Relaxed surfaces of TiAlFe (Cmcm)

Miller indices refer to the conventional cell with roughly a = 4.8 Å, b = 8.4 Å, c = 8.0 Å. A slab's termination, or an adsorbate's site, needn't be the most stable one. Unless it was free, the lattice is the bulk crystal's, which may come from another functional.

A (001) slab (8 Al, 8 Fe and 8 Ti atoms, net moment 6.5 μB), relaxed in PBEsol with the first 8 atoms held:
24
Lattice="4.8537 0 0 2.3934 4.2226 0 0 0 29.1812" pbc="T T F"
Ti 4.79 2.791 12.788
Al 0 0 13.326
Ti 2.457 1.432 13.863
Fe 4.772 1.401 15.318
Fe 3.573 3.461 15.318
Al 5.925 3.452 15.318
Ti 2.457 1.432 16.772
Al 0 0 17.31
Al 6.267 3.651 7.037
Fe 5.018 1.607 7.638
Fe 3.872 3.573 7.638
Ti 2.458 1.432 8.699
Al 7.187 4.187 9.375
Ti 4.813 2.805 9.831
Al 1.322 0.77 11.327
Fe 3.673 0.78 11.35
Fe 2.49 2.811 11.35
Ti 4.797 2.795 17.818
Al 1.346 0.784 19.256
Fe 3.731 0.749 19.387
Fe 2.491 2.876 19.387
Ti 5.08 2.96 20.592
Ti 2.733 1.593 21.367
Al 0.252 0.147 21.531

A (001) slab (16 Al, 16 Fe and 16 Ti atoms, net moment 11 μB), relaxed in PBEsol:
48
Lattice="4.8537 0 0 0.067 8.4452 0 0 0 30.6357" pbc="T T F"
Al 3.267 0.898 7.915
Ti 0.845 2.354 7.913
Ti 4.685 5.755 8.225
Al 3.319 3.457 8.931
Al 1.327 7.967 9.034
Fe 2.337 5.747 9.394
Fe 0.881 3.921 9.517
Fe 3.769 7.528 9.466
Fe 4.813 1.576 9.681
Ti 2.319 1.494 10.762
Ti 4.817 5.704 10.938
Al 2.471 4.237 11.319
Al 0.126 8.397 11.365
Ti 4.855 2.842 11.863
Ti 2.501 7.033 11.856
Al 3.534 0.777 13.304
Fe 2.36 2.82 13.292
Al 1.146 4.996 13.347
Fe 3.635 5.002 13.315
Fe 1.183 0.776 13.356
Fe 4.84 7.044 13.357
Ti 0.069 2.79 14.778
Ti 2.521 7.022 14.779
Al 4.832 0.016 15.329
Al 2.483 4.206 15.306
Ti 2.392 1.432 15.858
Ti 4.86 5.645 15.857
Fe 0.1 1.402 17.343
Fe 1.277 3.446 17.28
Al 3.78 3.446 17.332
Fe 2.541 5.624 17.278
Al 1.382 7.672 17.289
Fe 3.746 7.665 17.321
Ti 2.459 1.38 18.773
Ti 4.88 5.635 18.78
Al 2.401 4.27 19.271
Al 4.91 8.431 19.317
Ti 2.564 6.964 19.698
Ti 0.142 2.729 19.873
Fe 2.501 2.646 20.955
Fe 1.579 0.302 21.119
Fe 3.612 5.14 21.169
Fe 0.19 6.921 21.242
Al 1.2 4.701 21.601
Al 3.995 0.765 21.705
Ti 2.696 6.913 22.411
Ti 1.615 1.868 22.723
Al 4.047 3.325 22.721

A (010) slab (12 Al, 12 Fe and 12 Ti atoms, net moment 11.6 μB), relaxed in PBEsol:
36
Lattice="4.8871 0 0 0 7.9678 0 0 0 26.148" pbc="T T F"
Al 0 5.976 7.137
Ti 2.444 4.515 7.737
Ti 2.444 7.437 7.737
Fe 1.362 1.992 8.391
Fe 3.526 1.992 8.391
Al 0 3.986 8.861
Al 0 7.966 8.861
Fe 1.248 5.976 9.428
Fe 3.639 5.976 9.428
Ti 2.444 0.556 10.264
Ti 2.444 3.428 10.264
Al 0 1.992 10.458
Al 2.444 5.976 11.49
Ti 0 4.526 11.722
Ti 0 7.426 11.722
Fe 1.194 1.992 12.474
Fe 3.693 1.992 12.474
Al 2.444 0 13.074
Al 2.444 3.984 13.074
Fe 1.194 5.976 13.674
Fe 3.693 5.976 13.674
Ti 0 0.542 14.426
Ti 0 3.442 14.426
Al 2.444 1.992 14.658
Al 0 5.976 15.69
Ti 2.444 4.54 15.884
Ti 2.444 7.412 15.884
Fe 1.248 1.992 16.72
Fe 3.639 1.992 16.72
Al 0 0.002 17.287
Al 0 3.982 17.287
Fe 1.362 5.976 17.756
Fe 3.526 5.976 17.756
Ti 2.444 0.531 18.411
Ti 2.444 3.453 18.411
Al 0 1.992 19.011

A (110) slab (24 Al, 24 Fe and 24 Ti atoms, net moment 17.8 μB), relaxed in PBEsol:
72
Lattice="7.9678 0 0 0 9.7074 0 0 0 27.3678" pbc="T T F"
Fe 7.848 0.009 8.042
Al 6.223 3.582 8.026
Fe 4.104 4.862 8.042
Al 5.728 8.435 8.026
Fe 5.789 1.152 8.337
Fe 6.162 6.005 8.337
Al 2.34 0.027 8.371
Al 1.644 4.881 8.371
Ti 3.683 2.606 8.839
Ti 0.301 7.459 8.839
Ti 0.576 2.164 8.918
Ti 3.408 7.018 8.918
Ti 7.32 0.011 10.187
Ti 4.469 0.102 10.159
Fe 6.057 2.44 10.175
Ti 4.632 4.864 10.187
Ti 7.483 4.955 10.159
Fe 5.895 7.294 10.175
Fe 2.116 1.397 10.6
Fe 1.868 6.251 10.6
Al 2.042 3.894 10.796
Al 1.942 8.748 10.796
Al 0.083 2.435 11.587
Al 4.03 2.515 11.582
Al 3.901 7.289 11.587
Al 7.921 7.369 11.582
Al 6.001 1.171 12.367
Fe 6.06 3.663 12.383
Al 5.951 6.024 12.367
Fe 5.892 8.517 12.383
Ti 0.554 0.003 13.02
Ti 3.492 0.021 13.006
Fe 2.042 2.561 12.965
Ti 0.492 4.874 13.006
Ti 3.43 4.857 13.02
Fe 1.942 7.415 12.965
Ti 4.538 2.524 14.347
Ti 7.413 7.378 14.347
Ti 7.476 2.507 14.362
Fe 5.926 4.82 14.403
Ti 4.476 7.36 14.362
Fe 6.026 9.673 14.403
Al 2.017 1.357 15.001
Fe 1.908 3.718 14.984
Al 1.967 6.21 15.001
Fe 2.076 8.572 14.984
Al 0.046 0.012 15.786
Al 4.067 0.092 15.781
Al 3.938 4.866 15.786
Al 7.885 4.946 15.781
Al 5.926 3.487 16.571
Al 6.026 8.341 16.571
Fe 6.1 1.13 16.768
Fe 5.852 5.984 16.768
Fe 2.073 0.087 17.193
Ti 0.485 2.426 17.209
Ti 3.336 2.517 17.181
Fe 1.911 4.941 17.193
Ti 3.499 7.279 17.209
Ti 0.648 7.37 17.181
Ti 4.56 0.363 18.45
Ti 7.392 5.217 18.45
Ti 4.285 4.775 18.529
Ti 7.667 9.629 18.529
Fe 1.805 1.376 19.03
Al 6.324 2.5 18.997
Fe 2.178 6.229 19.03
Al 5.628 7.354 18.997
Fe 3.864 2.519 19.326
Al 1.745 3.799 19.342
Fe 0.12 7.372 19.326
Al 2.239 8.653 19.342

A (113) slab (20 Al, 20 Fe and 20 Ti atoms, net moment 12.7 μB), relaxed in PBEsol with the first 19 atoms held:
60
Lattice="4.8537 0 0 -2.3264 14.9652 0 0 0 25.7569" pbc="T T F"
Al -1.255 13.104 10.874
Fe 1.246 13.096 10.879
Ti 2.457 0.623 11.03
Fe 0.081 4.368 11.662
Al 2.46 7.817 11.846
Fe -0.014 11.265 12.031
Ti 4.79 0.045 12.663
Al 1.322 2.53 12.819
Fe 3.675 2.537 12.814
Ti 2.397 5.168 12.877
Al 0.067 13.512 12.97
Ti 0.064 6.891 13.064
Fe -1.214 9.522 13.127
Al 1.138 9.529 13.122
Ti 2.524 12.014 13.278
Fe 2.475 0.794 13.91
Al 0 4.242 14.095
Fe 2.379 7.691 14.279
Ti 0.003 11.436 14.911
Al -2.142 14.775 7.242
Fe 2.023 3.428 8.12
Al 1.351 9.708 8.166
Al 2.46 5.756 8.301
Al 3.741 1.749 8.376
Ti 0.117 7.283 8.452
Ti 2.408 12.504 8.618
Ti 0.13 14.229 8.604
Fe -1.108 9.497 8.733
Fe 1.353 1.393 8.797
Ti 0.07 4.297 8.963
Fe 2.382 7.924 9.409
Al 0.044 11.457 9.497
Fe 2.406 14.789 9.77
Ti 2.417 3.574 10.354
Fe 1.222 6.122 10.586
Al 3.7 6.1 10.567
Al -0.017 2.092 10.71
Ti 0.012 8.852 10.663
Ti 2.526 10.506 10.734
Al 1.392 13.9 14.992
Fe -1.092 13.997 15.086
Ti -0.042 1.537 15.189
Ti 2.459 3.208 15.278
Al 2.462 10.032 15.276
Al 3.595 5.944 15.39
Fe 1.226 5.952 15.356
Ti -0.076 8.441 15.441
Fe 2.484 12.308 16.312
Al 2.497 0.585 16.471
Fe 0.073 4.152 16.545
Fe 0.691 10.475 16.939
Ti 2.321 7.848 16.967
Fe 3.559 2.582 17.221
Ti 0.174 12.71 17.246
Ti -2.176 14.421 17.236
Ti 2.323 4.786 17.502
Fe -0.402 8.636 17.611
Al 1.112 2.342 17.75
Al -0.001 6.305 17.666
Al 3.081 10.608 17.822

A (112) slab (16 Al, 16 Fe and 16 Ti atoms, net moment 10.7 μB), relaxed in PBEsol with the first 18 atoms held:
48
Lattice="4.8537 0 0 0.067 11.6107 0 0 0 25.8438" pbc="T T F"
Fe 3.675 3.547 10.846
Al 1.322 3.541 10.852
Ti 4.79 1.073 11.181
Fe 2.379 8.887 11.285
Al 4.854 5.468 11.772
Al 2.46 11.273 11.772
Fe 2.475 2.049 12.259
Ti 0.064 9.863 12.364
Fe 1.179 7.389 12.698
Al 3.532 7.395 12.692
Ti 2.457 4.796 13.146
Ti 4.79 3.069 13.297
Fe 1.214 0.476 13.744
Al 3.716 0.469 13.75
Ti 2.397 9.612 14.078
Fe 4.772 5.816 14.183
Al 2.393 2.397 14.67
Al 4.854 8.202 14.67
Ti 2.312 11.322 7.643
Al 3.775 6.631 7.843
Ti 4.717 9.627 7.757
Fe 4.816 0.272 8.308
Fe 1.335 6.484 8.391
Ti 2.593 4.236 8.528
Al 0.066 2.645 8.716
Al 2.363 8.622 8.719
Fe 4.816 5.048 9.343
Ti 2.503 1.395 9.635
Fe 3.594 10.447 9.762
Al 1.106 10.492 9.901
Ti 0.056 7.908 10.166
Ti 2.409 6.244 10.401
Fe 0.098 10.621 15.164
Ti 2.426 6.82 15.301
Al 1.126 4.337 15.586
Fe 3.606 4.304 15.603
Ti 4.771 1.647 16.016
Ti 2.274 11.558 16.229
Fe 3.553 9.138 16.416
Ti 4.767 6.46 16.848
Al 1.192 9.027 16.794
Fe 2.352 2.784 17.072
Fe 2.761 7.376 17.529
Al 4.624 10.933 17.662
Al 2.378 5.078 17.759
Ti 4.746 3.599 17.922
Fe 0.86 1.419 18.035
Al 3.318 1.351 18.647

A (130) slab (20 Al, 20 Fe and 20 Ti atoms, net moment 13.6 μB), relaxed in PBEsol:
60
Lattice="7.9678 0 0 0 8.4454 0 0 0 26.7532" pbc="T T F"
Al 5.976 3.804 7.354
Fe 5.976 7.153 7.564
Al 0.044 0.083 8.283
Al 3.94 0.083 8.283
Fe 5.976 1.534 8.546
Ti 0.3 2.769 8.691
Ti 3.684 2.769 8.691
Ti 4.564 5.803 8.677
Ti 7.388 5.803 8.677
Fe 1.992 7.252 9.105
Al 1.992 4.926 9.409
Fe 1.992 1.004 9.564
Fe 5.976 3.521 9.761
Al 5.976 7.871 9.858
Fe 1.992 2.947 10.906
Ti 4.531 1.52 10.963
Ti 7.421 1.52 10.963
Al 0.004 4.32 10.963
Al 3.98 4.32 10.963
Fe 5.976 5.741 11.004
Ti 0.549 7.087 10.998
Ti 3.435 7.087 10.998
Al 1.992 0.876 12.017
Fe 1.992 5.063 12.126
Fe 5.976 7.791 12.201
Al 5.976 3.562 12.281
Ti 4.516 5.77 13.346
Ti 7.436 5.77 13.346
Fe 1.992 7.159 13.287
Al 0 0.115 13.377
Al 3.984 0.115 13.377
Ti 0.532 2.906 13.408
Ti 3.452 2.906 13.408
Fe 5.976 1.517 13.466
Al 1.992 5.114 14.472
Fe 1.992 0.885 14.552
Fe 5.976 3.613 14.627
Al 5.976 7.801 14.736
Fe 1.992 2.935 15.75
Ti 4.533 1.59 15.755
Ti 7.418 1.59 15.755
Al 3.988 4.356 15.79
Al 7.964 4.356 15.79
Fe 5.976 5.729 15.847
Ti 0.547 7.157 15.791
Ti 3.437 7.157 15.791
Al 1.992 0.806 16.895
Fe 1.992 5.155 16.992
Fe 5.976 7.672 17.189
Al 5.976 3.75 17.344
Fe 5.976 1.424 17.648
Ti 0.58 2.873 18.076
Ti 3.404 2.873 18.076
Ti 4.284 5.908 18.062
Ti 7.668 5.908 18.062
Fe 1.992 7.142 18.207
Al 4.028 0.148 18.47
Al 7.924 0.148 18.47
Fe 1.992 1.524 19.189
Al 1.992 4.872 19.399

A (011) slab (16 Al, 16 Fe and 16 Ti atoms, net moment 9.7 μB), relaxed in PBEsol:
48
Lattice="4.8871 0 0 0 11.5688 0 0 0 26.0043" pbc="T T F"
Ti 0 11.364 7.631
Al 2.444 10.233 7.653
Al 0 8.667 8.077
Al 0 6.096 8.408
Ti 2.444 4.681 8.49
Fe 1.384 1.087 8.74
Fe 3.503 1.087 8.74
Al 0 3.216 8.896
Ti 2.444 7.56 9.168
Fe 1.141 10.09 9.71
Fe 3.746 10.09 9.71
Fe 1.184 5.123 10.347
Fe 3.703 5.123 10.347
Ti 2.444 2.715 10.396
Ti 0 0.864 10.522
Ti 0 7.726 10.802
Al 2.444 0.083 11.035
Al 2.444 9.101 11.496
Al 0 3.42 11.64
Al 2.444 6.545 11.813
Ti 0 10.281 12.175
Fe 1.285 1.542 12.677
Fe 3.602 1.542 12.677
Ti 2.444 3.9 12.922
Ti 0 5.815 13.082
Fe 1.159 8.173 13.327
Fe 3.728 8.173 13.327
Ti 2.444 11.003 13.829
Al 0 3.17 14.191
Al 2.444 6.295 14.365
Al 0 0.614 14.508
Al 0 9.632 14.97
Ti 2.444 1.989 15.203
Ti 2.444 8.851 15.483
Ti 0 7 15.609
Fe 1.259 4.592 15.658
Fe 3.628 4.592 15.658
Fe 1.302 11.194 16.295
Fe 3.585 11.194 16.295
Ti 0 2.155 16.836
Al 2.444 6.498 17.108
Fe 1.06 8.627 17.264
Fe 3.827 8.627 17.264
Ti 0 5.034 17.515
Al 2.444 3.619 17.597
Al 2.444 1.048 17.927
Ti 2.444 9.919 18.373
Al 0 11.051 18.352

A (113) slab (40 Al, 40 Fe and 40 Ti atoms, net moment 24.1 μB), relaxed in PBEsol:
120
Lattice="4.8537 0 0 0.2009 29.9305 0 0 0 25.941" pbc="T T F"
Al 0.403 29.725 7.241
Al 2.057 16.452 8.03
Fe 2.025 3.44 8.141
Al 1.341 9.733 8.171
Al 3.917 24.645 8.205
Al 3.745 1.747 8.339
Al 2.426 5.78 8.325
Fe 0.612 18.371 8.334
Al 0.162 20.699 8.332
Ti 0.094 7.313 8.468
Ti 2.689 22.223 8.488
Ti 2.325 12.631 8.646
Ti 4.951 27.467 8.646
Ti 2.677 29.191 8.615
Fe 3.742 9.491 8.712
Ti 4.855 14.372 8.699
Fe 1.358 1.388 8.784
Fe 1.461 24.427 8.755
Ti 0.04 4.311 8.967
Ti 2.69 19.166 9.001
Fe 4.418 16.527 9.061
Fe 2.352 7.953 9.438
Al 4.812 11.518 9.403
Fe 4.949 22.858 9.447
Fe 2.459 14.706 9.546
Al 2.575 26.416 9.478
Fe 4.926 29.727 9.764
Ti 2.399 3.58 10.352
Ti 0.245 18.563 10.523
Al 3.677 6.134 10.581
Fe 1.203 6.16 10.625
Al 2.557 16.928 10.625
Al 1.419 21.074 10.607
Fe 3.789 21.064 10.65
Al 4.827 2.067 10.679
Ti 4.849 8.903 10.669
Ti 2.498 10.565 10.706
Ti 2.569 23.812 10.696
Fe 1.221 13.036 10.839
Ti 0.221 25.47 10.765
Al 3.595 13.172 10.918
Fe 3.802 27.991 10.894
Al 1.324 28.094 10.908
Ti 2.449 0.655 11.029
Ti 0.178 15.6 11.156
Fe 0.058 4.343 11.584
Fe 2.613 19.238 11.589
Al 2.468 7.874 11.891
Fe 4.843 11.276 11.932
Al 0.165 22.797 11.905
Fe 2.544 26.224 12.004
Ti 4.78 0.032 12.675
Ti 2.468 14.997 12.714
Al 1.296 2.509 12.776
Fe 3.659 2.487 12.789
Ti 2.368 5.167 12.845
Fe 1.372 17.403 12.764
Al 3.847 17.436 12.811
Ti 4.926 20.129 12.903
Ti 0.062 6.895 13.038
Al 4.921 13.512 12.97
Al 2.594 28.477 12.97
Al 1.141 9.588 13.13
Ti 2.62 21.857 13.096
Fe 3.615 9.621 13.177
Ti 2.52 12.028 13.227
Fe 1.329 24.537 13.152
Al 3.692 24.515 13.165
Ti 0.208 26.992 13.266
Fe 2.443 0.8 13.937
Al 4.822 4.227 14.036
Fe 0.145 15.748 14.009
Al 2.519 19.151 14.05
Fe 2.375 7.786 14.352
Fe 4.93 22.681 14.357
Ti 4.81 11.424 14.785
Ti 2.539 26.369 14.912
Al 1.392 13.852 15.023
Al 3.865 28.861 15.033
Fe 1.386 28.964 15.047
Fe 3.767 13.988 15.102
Ti 4.766 1.554 15.176
Ti 2.419 3.212 15.245
Ti 2.49 16.459 15.235
Fe 1.198 5.96 15.291
Al 3.568 5.95 15.334
Al 2.431 10.096 15.316
Ti 0.139 18.121 15.272
Fe 3.785 20.864 15.316
Al 5.015 24.958 15.262
Ti 4.743 8.461 15.418
Al 1.311 20.89 15.36
Ti 2.589 23.444 15.589
Fe 0.263 27.227 16.177
Fe 2.529 12.318 16.395
Al 2.413 0.608 16.463
Fe 0.039 4.166 16.494
Al 0.176 15.506 16.538
Fe 2.636 19.071 16.503
Ti 2.298 7.859 16.94
Fe 0.57 10.497 16.88
Ti 4.948 22.713 16.974
Fe 3.527 2.597 17.186
Ti 0.132 12.652 17.242
Fe 1.245 17.533 17.229
Fe 3.63 25.636 17.157
Ti 2.663 14.393 17.295
Ti 2.512 27.763 17.326
Ti 0.237 29.487 17.295
Ti 2.299 4.801 17.453
Ti 4.894 19.711 17.473
Al 4.826 6.325 17.609
Fe 4.375 8.653 17.607
Al 2.562 21.244 17.616
Al 1.242 25.278 17.602
Al 1.07 2.379 17.736
Al 3.646 17.291 17.77
Fe 2.963 23.584 17.8
Al 2.931 10.572 17.911
Al 4.786 27.23 18.7
